Relaxed structures: Fm-3m PrH2(110) on P4/nmm ZrSiSe(001)

6 cells of PrH2(110) on 10 of ZrSiSe(001), with [1-10] along [130]; the film is strained by +3.0% and −2.9% in the plane and −0.6% along its normal. The learned potential PET-MAD placed the film on the substrate, for up to three pairs of terminations. DFT then relaxed up to 6 Å on each side of the interface, with the rest of the substrate held and the rest of the film rigid, and the same atoms of each slab alone.

The interface (72 H, 36 Pr, 40 Se, 40 Si and 40 Zr atoms), relaxed in r2SCAN+rVV10:
228
Lattice="3.6095 10.8286 0 -10.8286 3.6095 0 0 0 40.96" pbc="T T F"
Se -9.026 3.612 6.582
Se -5.417 3.612 6.582
Se -1.807 3.612 6.582
Se -9.026 7.221 6.582
Se -5.417 7.221 6.582
Se -1.807 7.221 6.582
Se 1.802 7.221 6.582
Se -5.417 10.831 6.582
Se -1.807 10.831 6.582
Se 1.802 10.831 6.582
Zr -3.612 1.806 7.711
Zr -0.002 1.806 7.711
Zr -7.221 5.416 7.711
Zr -3.612 5.416 7.711
Zr -0.002 5.416 7.711
Zr -7.221 9.025 7.711
Zr -3.612 9.025 7.711
Zr -0.002 9.025 7.711
Zr -7.221 12.635 7.711
Zr -3.612 12.635 7.711
Si -0.002 0.001 9.856
Si -1.808 1.804 9.856
Si -7.221 3.61 9.856
Si -3.612 3.61 9.856
Si -0.002 3.61 9.856
Si -9.028 5.413 9.856
Si -5.418 5.413 9.856
Si -1.808 5.413 9.856
Si 1.801 5.413 9.856
Si -7.221 7.22 9.856
Si -3.612 7.22 9.856
Si -0.003 7.22 9.856
Si -5.418 9.023 9.856
Si -1.808 9.023 9.856
Si 1.801 9.023 9.856
Si -7.221 10.829 9.856
Si -3.612 10.829 9.856
Si -0.002 10.829 9.856
Si -5.418 12.632 9.856
Si -1.808 12.632 9.856
Zr -9.024 3.61 12.008
Zr -5.414 3.61 12.008
Zr -1.805 3.61 12.008
Zr -9.024 7.219 12.008
Zr -5.414 7.219 12.008
Zr -1.805 7.219 12.008
Zr 1.805 7.219 12.008
Zr -5.414 10.829 12.008
Zr -1.805 10.829 12.008
Zr 1.805 10.829 12.008
Se -3.609 1.805 13.042
Se 0 1.805 13.042
Se -7.219 5.414 13.042
Se -3.609 5.414 13.042
Se 0 5.414 13.042
Se -7.219 9.024 13.042
Se -3.609 9.024 13.042
Se 0 9.024 13.042
Se -7.219 12.633 13.042
Se -3.61 12.633 13.042
Se -9.024 3.61 15.206
Se -5.414 3.61 15.206
Se -1.805 3.61 15.206
Se -9.024 7.219 15.206
Se -5.414 7.219 15.206
Se -1.805 7.219 15.206
Se 1.805 7.219 15.206
Se -5.414 10.829 15.206
Se -1.805 10.829 15.206
Se 1.805 10.829 15.206
Zr -3.609 1.805 16.239
Zr 0 1.805 16.239
Zr -7.219 5.414 16.239
Zr -3.609 5.414 16.239
Zr 0 5.414 16.239
Zr -7.219 9.024 16.239
Zr -3.609 9.024 16.239
Zr 0 9.024 16.239
Zr -7.219 12.633 16.239
Zr -3.61 12.633 16.239
Si -1.805 1.8 18.385
Si -10.822 3.615 18.392
Si -7.217 3.609 18.396
Si -3.613 3.6 18.386
Si 0.004 3.622 18.386
Si -9.027 5.423 18.395
Si -5.411 5.409 18.396
Si -1.804 5.422 18.387
Si 1.799 5.425 18.404
Si -7.22 7.223 18.398
Si -3.616 7.215 18.394
Si -0.002 7.227 18.41
Si -5.414 9.022 18.402
Si -1.808 9.024 18.406
Si 1.808 9.026 18.405
Si -7.217 10.836 18.404
Si -3.611 10.823 18.404
Si 0.002 10.823 18.407
Si -5.414 12.637 18.401
Si -1.799 12.625 18.402
Zr -9.043 3.617 20.505
Zr -5.389 3.599 20.507
Zr -1.805 3.612 20.465
Zr -9.051 7.233 20.509
Zr -5.395 7.217 20.509
Zr -1.85 7.208 20.502
Zr 1.816 7.24 20.526
Zr -5.414 10.832 20.526
Zr -1.814 10.813 20.524
Zr 1.852 10.845 20.498
Se -7.221 5.417 21.587
Se -7.231 9.033 21.635
Se -3.596 12.631 21.632
Se -3.547 1.78 21.729
Se -0.033 1.884 21.731
Se -3.58 5.337 21.733
Se -0.067 5.448 21.746
Se 0.006 9.034 21.73
Se -3.654 8.983 21.779
Se -7.17 12.684 21.776
Pr -1.785 3.674 24.121
Pr -0.556 7.299 24.265
Pr -5.93 9.056 24.306
Pr 0.591 10.861 24.259
Pr -4.876 12.719 24.308
H -9.143 4.136 24.44
H -5.27 6.813 24.435
H -6.519 3.232 24.483
Pr -7.206 5.474 24.523
H -7.891 7.716 24.498
H 1.304 8.66 24.544
H -1.271 9.507 24.541
H -1.229 1.469 24.609
H -2.363 5.882 24.59
H -4.162 10.527 24.581
H -6.635 11.248 24.594
H -3.516 2.267 24.727
H -0.075 5.079 24.754
H -0.474 3.225 26.198
H -3.101 4.121 26.193
H 0.738 6.846 26.219
H -1.882 7.723 26.225
H -7.307 9.523 26.245
H 1.915 10.451 26.227
H -0.704 11.329 26.214
H -3.492 12.262 26.241
Pr 0.301 0.969 26.301
Pr -5.111 2.768 26.303
H -5.827 5.024 26.32
H -8.58 5.932 26.323
Pr -3.879 6.378 26.298
Pr -9.296 8.186 26.311
Pr 2.707 8.177 26.31
H -4.626 8.637 26.273
Pr -2.676 9.998 26.305
H -6.173 13.148 26.277
H -1.049 1.417 28.232
H -3.739 2.318 28.228
H -9.179 4.14 28.246
H 0.16 5.034 28.232
H -2.53 5.934 28.229
H -5.225 6.82 28.245
H 1.378 8.639 28.248
Pr -6 9.066 28.247
H -1.347 9.542 28.245
H -4.049 10.449 28.237
H -6.745 11.339 28.239
Pr -4.793 12.722 28.246
H -6.436 3.223 28.254
Pr -1.789 3.676 28.25
Pr -7.202 5.479 28.273
Pr -0.578 7.301 28.265
H -7.966 7.736 28.256
Pr 0.608 10.879 28.265
Pr 0.318 0.968 30.153
Pr -5.096 2.772 30.153
H -0.494 3.244 30.164
H -3.086 4.109 30.163
Pr 1.522 4.577 30.153
H -5.908 5.049 30.164
H -8.501 5.913 30.163
Pr -3.893 6.382 30.153
H 0.709 6.854 30.164
H -1.883 7.718 30.163
Pr 2.725 8.187 30.153
H -4.705 8.659 30.164
H -7.298 9.523 30.163
Pr -2.689 9.992 30.153
H 1.912 10.464 30.164
H -0.68 11.328 30.163
H -3.502 12.268 30.164
H -6.094 13.133 30.163
H -1.019 1.412 32.154
H -3.768 2.332 32.154
H -6.433 3.217 32.154
Pr -1.789 3.675 32.194
H -9.182 4.136 32.154
H 0.184 5.022 32.154
Pr -7.204 5.479 32.194
H -2.565 5.941 32.154
H -5.23 6.827 32.154
Pr -0.586 7.284 32.194
H -7.979 7.746 32.154
H 1.388 8.631 32.154
Pr -6 9.089 32.194
H -1.362 9.551 32.154
H -4.027 10.436 32.154
Pr 0.617 10.894 32.194
H -6.776 11.355 32.154
Pr -4.797 12.698 32.194
Pr 0.313 0.968 33.966
Pr -5.101 2.773 33.966
Pr 1.516 4.577 33.966
Pr -3.898 6.382 33.966
Pr 2.72 8.187 33.966
Pr -2.695 9.992 33.966
H -0.4 3.208 34.22
H -3.19 4.139 34.205
H -5.814 5.013 34.22
H -8.604 5.943 34.205
H 0.803 6.817 34.22
H -1.987 7.748 34.205
H -4.611 8.622 34.22
H -7.401 9.553 34.205
H 2.006 10.427 34.22
H -0.784 11.358 34.205
H -3.408 12.232 34.22
H -6.198 13.162 34.205

The strained slab of Fm-3m PrH2(110) alone (72 H and 36 Pr atoms), relaxed in r2SCAN+rVV10:
108
Lattice="3.6095 10.8286 0 -10.8286 3.6095 0 0 0 24" pbc="T T F"
H -1.064 1.437 7.119
H -3.702 2.316 7.119
H -6.478 3.241 7.12
H -9.117 4.121 7.119
H 0.139 5.046 7.119
H -2.499 5.926 7.119
H -5.275 6.851 7.119
H -7.913 7.731 7.119
H 1.342 8.656 7.119
H -1.296 9.535 7.119
H -4.072 10.461 7.119
H -6.71 11.34 7.119
Pr -1.781 3.681 7.359
Pr -7.196 5.486 7.359
Pr -0.578 7.291 7.359
Pr -5.992 9.096 7.359
Pr 0.625 10.9 7.359
Pr -4.789 12.705 7.359
Pr 0.325 0.974 9.089
Pr -5.09 2.779 9.089
H -0.422 3.228 9.099
H -3.14 4.134 9.099
Pr 1.528 4.584 9.089
H -5.837 5.033 9.099
H -8.554 5.939 9.099
Pr -3.886 6.388 9.089
H 0.781 6.838 9.099
H -1.937 7.744 9.099
Pr 2.731 8.193 9.089
H -4.633 8.643 9.099
H -7.351 9.549 9.099
Pr -2.683 9.998 9.089
H 1.984 10.448 9.099
H -0.733 11.353 9.099
H -3.43 12.252 9.099
H -6.148 13.158 9.099
H -0.995 1.414 11.071
H -3.769 2.339 11.071
H -6.409 3.219 11.071
Pr -1.78 3.681 11.062
H -9.183 4.144 11.071
H 0.208 5.024 11.071
Pr -7.195 5.486 11.062
H -2.566 5.948 11.071
H -5.206 6.829 11.071
Pr -0.577 7.291 11.062
H -7.98 7.753 11.071
H 1.411 8.633 11.071
Pr -5.991 9.096 11.062
H -1.362 9.558 11.071
H -4.003 10.438 11.071
Pr 0.626 10.9 11.062
H -6.777 11.363 11.071
Pr -4.788 12.705 11.062
Pr -5.088 2.778 12.994
H -0.486 3.25 13.005
H -3.078 4.114 13.004
Pr -10.502 4.583 12.994
H -5.9 5.055 13.005
H -8.492 5.919 13.004
Pr -3.884 6.387 12.994
H 0.717 6.859 13.005
H -1.875 7.724 13.004
Pr -9.299 8.192 12.994
H -4.697 8.664 13.005
H -7.289 9.528 13.004
Pr -2.681 9.997 12.994
H 1.921 10.469 13.005
H -0.672 11.333 13.004
Pr -8.095 11.802 12.994
H -3.494 12.274 13.005
H -6.086 13.138 13.004
H -1.01 1.418 14.995
H -3.76 2.337 14.995
H -6.425 3.223 14.995
Pr -1.781 3.68 15.035
H -9.174 4.142 14.995
H 0.193 5.027 14.995
Pr -7.195 5.485 15.035
H -2.557 5.947 14.995
H -5.222 6.832 14.995
Pr -0.578 7.29 15.035
H -7.971 7.751 14.995
H 1.396 8.637 14.995
Pr -5.992 9.094 15.035
H -1.353 9.556 14.995
H -4.018 10.442 14.995
Pr 0.625 10.899 15.035
H -6.768 11.361 14.995
Pr -4.789 12.704 15.035
Pr 0.322 0.973 16.807
Pr -5.093 2.778 16.807
Pr 1.525 4.583 16.807
Pr -3.889 6.388 16.807
Pr 2.728 8.193 16.807
Pr -2.686 9.997 16.807
H -3.182 4.144 17.046
H -8.596 5.949 17.046
H -1.979 7.754 17.046
H -7.393 9.558 17.046
H -0.775 11.363 17.046
H -6.19 13.168 17.046
H -0.392 3.213 17.061
H -5.806 5.018 17.061
H 0.811 6.823 17.061
H -4.603 8.628 17.061
H 2.015 10.433 17.061
H -3.4 12.237 17.061
